Relaxed structures from a DFT study of the reaction AsH3(g) + Cl* → AsH2* + HCl(g) (exchange with a surface group; the two bonds swap partners) at a surface Ge atom on Cl-covered Ge(111)

They can include metastable forms and reference structures, such as a clean host or a free molecule. Learned potentials proposed many of the starting structures, and made any amorphous part.

A slab (Cl9Ge72H9), relaxed in r2SCAN+rVV10 with the first 27 atoms held:
90
Lattice="12.0007 0 0 -6.0004 10.3929 0 0 0 32.5" pbc="T T F"
H 0 0 6
H 4 0 6
H 8.001 0 6
H -2 3.464 6
H 2 3.464 6
H 6 3.464 6
H -4 6.929 6
H 0 6.929 6
H 4 6.929 6
Ge 0 0 7.54
Ge 4 0 7.54
Ge 8.001 0 7.54
Ge -2 3.464 7.54
Ge 2 3.464 7.54
Ge 6 3.464 7.54
Ge -4 6.929 7.54
Ge 0 6.929 7.54
Ge 4 6.929 7.54
Ge 0 2.309 8.357
Ge 4 2.309 8.357
Ge 8.001 2.309 8.357
Ge -2 5.774 8.357
Ge 2 5.774 8.357
Ge 6 5.774 8.357
Ge -4 9.238 8.357
Ge 0 9.238 8.357
Ge 4 9.238 8.357
Ge 0.002 2.309 10.794
Ge 4.002 2.308 10.794
Ge 8.003 2.307 10.794
Ge -1.998 5.772 10.794
Ge 2.003 5.772 10.794
Ge 6.003 5.772 10.794
Ge -3.998 9.237 10.794
Ge 0.002 9.237 10.794
Ge 4.002 9.237 10.794
Ge 2.004 1.153 11.612
Ge 6.004 1.152 11.612
Ge 10.005 1.152 11.612
Ge 0.004 4.617 11.612
Ge 4.004 4.617 11.612
Ge 8.004 4.616 11.611
Ge -1.997 8.081 11.611
Ge 2.004 8.08 11.612
Ge 6.004 8.081 11.612
Ge 2.006 1.151 14.058
Ge 6.006 1.151 14.058
Ge 10.007 1.151 14.058
Ge 0.006 4.616 14.057
Ge 4.006 4.616 14.058
Ge 8.006 4.616 14.057
Ge -1.995 8.079 14.057
Ge 2.006 8.08 14.058
Ge 6.006 8.079 14.057
Ge -1.992 3.46 14.879
Ge 2.008 3.46 14.88
Ge 6.008 3.46 14.88
Ge -3.993 6.924 14.88
Ge 0.007 6.924 14.879
Ge 4.008 6.924 14.88
Ge -5.993 10.388 14.88
Ge -1.993 10.388 14.879
Ge 2.007 10.388 14.88
Ge -1.991 3.459 17.329
Ge 2.009 3.459 17.33
Ge 6.009 3.459 17.33
Ge -3.992 6.924 17.33
Ge 0.009 6.923 17.329
Ge 4.009 6.923 17.33
Ge -5.992 10.387 17.33
Ge -1.991 10.387 17.329
Ge 2.009 10.388 17.33
Ge 0.01 2.303 18.107
Ge 4.01 2.303 18.107
Ge 8.011 2.304 18.108
Ge -1.99 5.767 18.107
Ge 2.01 5.768 18.108
Ge 6.011 5.768 18.108
Ge -3.99 9.232 18.108
Ge 0.01 9.232 18.107
Ge 4.01 9.232 18.108
Cl 0.014 2.302 20.262
Cl 4.012 2.3 20.262
Cl 8.018 2.302 20.263
Cl -1.983 5.764 20.262
Cl 2.011 5.766 20.263
Cl 6.016 5.765 20.263
Cl -3.986 9.232 20.263
Cl 0.015 9.226 20.262
Cl 4.014 9.231 20.263

A slab (AsCl9Ge72H12), relaxed in r2SCAN+rVV10 with the first 27 atoms held:
94
Lattice="12.0007 0 0 -6.0004 10.3929 0 0 0 32.5" pbc="T T F"
H 0 0 6
H 4 0 6
H 8.001 0 6
H -2 3.464 6
H 2 3.464 6
H 6 3.464 6
H -4 6.929 6
H 0 6.929 6
H 4 6.929 6
Ge 0 0 7.54
Ge 4 0 7.54
Ge 8.001 0 7.54
Ge -2 3.464 7.54
Ge 2 3.464 7.54
Ge 6 3.464 7.54
Ge -4 6.929 7.54
Ge 0 6.929 7.54
Ge 4 6.929 7.54
Ge 0 2.309 8.357
Ge 4 2.309 8.357
Ge 8.001 2.309 8.357
Ge -2 5.774 8.357
Ge 2 5.774 8.357
Ge 6 5.774 8.357
Ge -4 9.238 8.357
Ge 0 9.238 8.357
Ge 4 9.238 8.357
Ge 0.002 2.308 10.794
Ge 4.002 2.308 10.794
Ge 8.003 2.307 10.794
Ge -1.998 5.772 10.794
Ge 2.002 5.772 10.795
Ge 6.002 5.772 10.794
Ge -3.998 9.236 10.794
Ge 0.002 9.236 10.794
Ge 4.002 9.236 10.794
Ge 2.004 1.152 11.611
Ge 6.004 1.152 11.612
Ge 10.004 1.152 11.612
Ge 0.004 4.616 11.611
Ge 4.004 4.616 11.612
Ge 8.004 4.616 11.611
Ge -1.997 8.081 11.611
Ge 2.004 8.08 11.612
Ge 6.004 8.08 11.611
Ge 2.006 1.15 14.057
Ge 6.006 1.15 14.058
Ge 10.006 1.15 14.058
Ge 0.006 4.615 14.057
Ge 4.006 4.615 14.058
Ge 8.006 4.615 14.057
Ge -1.995 8.079 14.057
Ge 2.006 8.079 14.058
Ge 6.005 8.078 14.056
Ge -1.993 3.459 14.879
Ge 2.008 3.459 14.879
Ge 6.008 3.459 14.881
Ge -3.994 6.923 14.878
Ge 0.007 6.924 14.879
Ge 4.007 6.923 14.881
Ge -5.993 10.387 14.879
Ge -1.993 10.388 14.88
Ge 2.007 10.388 14.881
Ge -1.992 3.458 17.329
Ge 2.009 3.459 17.328
Ge 6.009 3.458 17.331
Ge -3.994 6.923 17.328
Ge 0.01 6.923 17.328
Ge 4.008 6.922 17.331
Ge -5.992 10.385 17.328
Ge -1.992 10.386 17.331
Ge 2.009 10.387 17.331
Ge 0.011 2.301 18.103
Ge 4.009 2.303 18.109
Ge 8.011 2.303 18.11
Ge -1.991 5.768 18.102
Ge 2.009 5.766 18.109
Ge 6.01 5.767 18.109
Ge -3.991 9.231 18.108
Ge 0.01 9.231 18.109
Ge 4.01 9.231 18.109
Cl 0.015 2.293 20.26
Cl 4.011 2.303 20.264
Cl 8.019 2.304 20.265
Cl -1.992 5.769 20.258
Cl 2.002 5.758 20.264
Cl 6.013 5.766 20.264
Cl -3.987 9.228 20.263
Cl 0.015 9.227 20.263
Cl 4.013 9.227 20.263
H -0.498 4.32 22.485
As 0.472 4.785 23.551
H 0.541 3.396 24.157
H -0.664 5.178 24.477

A slab (AsCl9Ge72H12), relaxed in r2SCAN+rVV10 with the first 27 atoms held:
94
Lattice="12.0007 0 0 -6.0004 10.3929 0 0 0 32.5" pbc="T T F"
H 0 0 6
H 4 0 6
H 8.001 0 6
H -2 3.464 6
H 2 3.464 6
H 6 3.464 6
H -4 6.929 6
H 0 6.929 6
H 4 6.929 6
Ge 0 0 7.54
Ge 4 0 7.54
Ge 8.001 0 7.54
Ge -2 3.464 7.54
Ge 2 3.464 7.54
Ge 6 3.464 7.54
Ge -4 6.929 7.54
Ge 0 6.929 7.54
Ge 4 6.929 7.54
Ge 0 2.309 8.357
Ge 4 2.309 8.357
Ge 8.001 2.309 8.357
Ge -2 5.774 8.357
Ge 2 5.774 8.357
Ge 6 5.774 8.357
Ge -4 9.238 8.357
Ge 0 9.238 8.357
Ge 4 9.238 8.357
Ge 0.003 2.308 10.795
Ge 4.003 2.308 10.794
Ge 8.003 2.307 10.795
Ge -1.998 5.772 10.794
Ge 2.003 5.772 10.795
Ge 6.003 5.772 10.794
Ge -3.998 9.237 10.794
Ge 0.002 9.236 10.794
Ge 4.002 9.237 10.795
Ge 2.004 1.152 11.612
Ge 6.004 1.152 11.611
Ge 10.005 1.152 11.612
Ge 0.004 4.617 11.612
Ge 4.004 4.616 11.611
Ge 8.005 4.616 11.611
Ge -1.996 8.081 11.611
Ge 2.004 8.081 11.611
Ge 6.005 8.081 11.611
Ge 2.007 1.151 14.058
Ge 6.006 1.151 14.058
Ge 10.007 1.151 14.059
Ge 0.007 4.615 14.058
Ge 4.007 4.615 14.058
Ge 8.007 4.615 14.058
Ge -1.994 8.079 14.058
Ge 2.007 8.079 14.058
Ge 6.007 8.079 14.057
Ge -1.992 3.46 14.88
Ge 2.008 3.459 14.88
Ge 6.008 3.459 14.88
Ge -3.992 6.924 14.879
Ge 0.008 6.924 14.88
Ge 4.008 6.924 14.878
Ge -5.992 10.388 14.88
Ge -1.992 10.388 14.881
Ge 2.008 10.388 14.879
Ge -1.991 3.458 17.33
Ge 2.01 3.459 17.33
Ge 6.009 3.459 17.33
Ge -3.991 6.923 17.33
Ge 0.01 6.923 17.33
Ge 4.01 6.923 17.328
Ge -5.991 10.387 17.33
Ge -1.991 10.387 17.332
Ge 2.01 10.388 17.33
Ge 0.011 2.303 18.108
Ge 4.011 2.303 18.109
Ge 8.011 2.303 18.108
Ge -1.989 5.768 18.107
Ge 2.012 5.768 18.107
Ge 6.011 5.768 18.107
Ge -3.99 9.231 18.109
Ge 0.011 9.232 18.109
Ge 4.011 9.232 18.107
Cl 0.015 2.301 20.263
Cl 4.015 2.303 20.264
Cl 8.015 2.301 20.264
Cl -1.985 5.766 20.263
Cl 2.026 5.77 20.262
Cl 6.008 5.771 20.261
Cl -3.988 9.228 20.265
Cl 0.015 9.229 20.264
Cl 4.015 9.218 20.261
As 4.051 6.917 23.447
H 3.958 5.657 24.286
H 5.216 7.429 24.272
H 3.053 7.633 24.338

A slab (AsCl8Ge72H11), relaxed in r2SCAN+rVV10 with the first 27 atoms held:
92
Lattice="12.0007 0 0 -6.0004 10.3929 0 0 0 32.5" pbc="T T F"
H 0 0 6
H 4 0 6
H 8.001 0 6
H -2 3.464 6
H 2 3.464 6
H 6 3.464 6
H -4 6.929 6
H 0 6.929 6
H 4 6.929 6
Ge 0 0 7.54
Ge 4 0 7.54
Ge 8.001 0 7.54
Ge -2 3.464 7.54
Ge 2 3.464 7.54
Ge 6 3.464 7.54
Ge -4 6.929 7.54
Ge 0 6.929 7.54
Ge 4 6.929 7.54
Ge 0 2.309 8.357
Ge 4 2.309 8.357
Ge 8.001 2.309 8.357
Ge -2 5.774 8.357
Ge 2 5.774 8.357
Ge 6 5.774 8.357
Ge -4 9.238 8.357
Ge 0 9.238 8.357
Ge 4 9.238 8.357
Ge 0.003 2.307 10.793
Ge 4.004 2.309 10.794
Ge 8.003 2.308 10.793
Ge -1.997 5.772 10.794
Ge 2.003 5.772 10.794
Ge 6.003 5.772 10.794
Ge -3.998 9.236 10.797
Ge 0.004 9.236 10.794
Ge 4.003 9.236 10.794
Ge 2.006 1.154 11.611
Ge 6.005 1.152 11.609
Ge 10.004 1.152 11.608
Ge 0.004 4.615 11.609
Ge 4.005 4.618 11.613
Ge 8.005 4.616 11.609
Ge -1.994 8.08 11.61
Ge 2.006 8.08 11.613
Ge 6.002 8.08 11.614
Ge 2.01 1.158 14.057
Ge 6.009 1.152 14.055
Ge 10.006 1.151 14.053
Ge 0.008 4.613 14.055
Ge 4.006 4.62 14.06
Ge 8.007 4.614 14.054
Ge -1.987 8.076 14.056
Ge 2.01 8.076 14.059
Ge 6 8.076 14.061
Ge -1.992 3.459 14.875
Ge 2.01 3.466 14.884
Ge 6.008 3.46 14.876
Ge -3.992 6.925 14.867
Ge 0.013 6.919 14.881
Ge 4.004 6.922 14.903
Ge -5.989 10.389 14.867
Ge -1.991 10.386 14.869
Ge 2.009 10.387 14.875
Ge -1.994 3.456 17.326
Ge 2.003 3.5 17.334
Ge 6.008 3.459 17.327
Ge -3.994 6.922 17.314
Ge 0.043 6.894 17.329
Ge -5.99 10.385 17.313
Ge -1.991 10.385 17.317
Ge 2.008 10.385 17.326
Ge 3.965 6.897 17.362
Ge 0.018 2.303 18.085
Ge 3.998 2.304 18.083
Ge 8.008 2.301 18.103
Ge -1.987 5.772 18.084
Ge 6.006 5.773 18.095
Ge -3.99 9.229 18.093
Ge 0.008 9.214 18.081
Ge 4.015 9.226 18.091
Ge 1.995 5.758 18.262
Cl 0.035 2.309 20.248
Cl 4.016 2.279 20.249
Cl -1.992 5.775 20.246
Cl 0.019 9.204 20.248
Cl 8.012 2.297 20.261
Cl 6.069 5.771 20.259
Cl -3.98 9.23 20.251
Cl 4.061 9.299 20.255
As 1.833 5.674 20.694
H 3.257 5.151 20.77
H 2.315 7.112 20.775
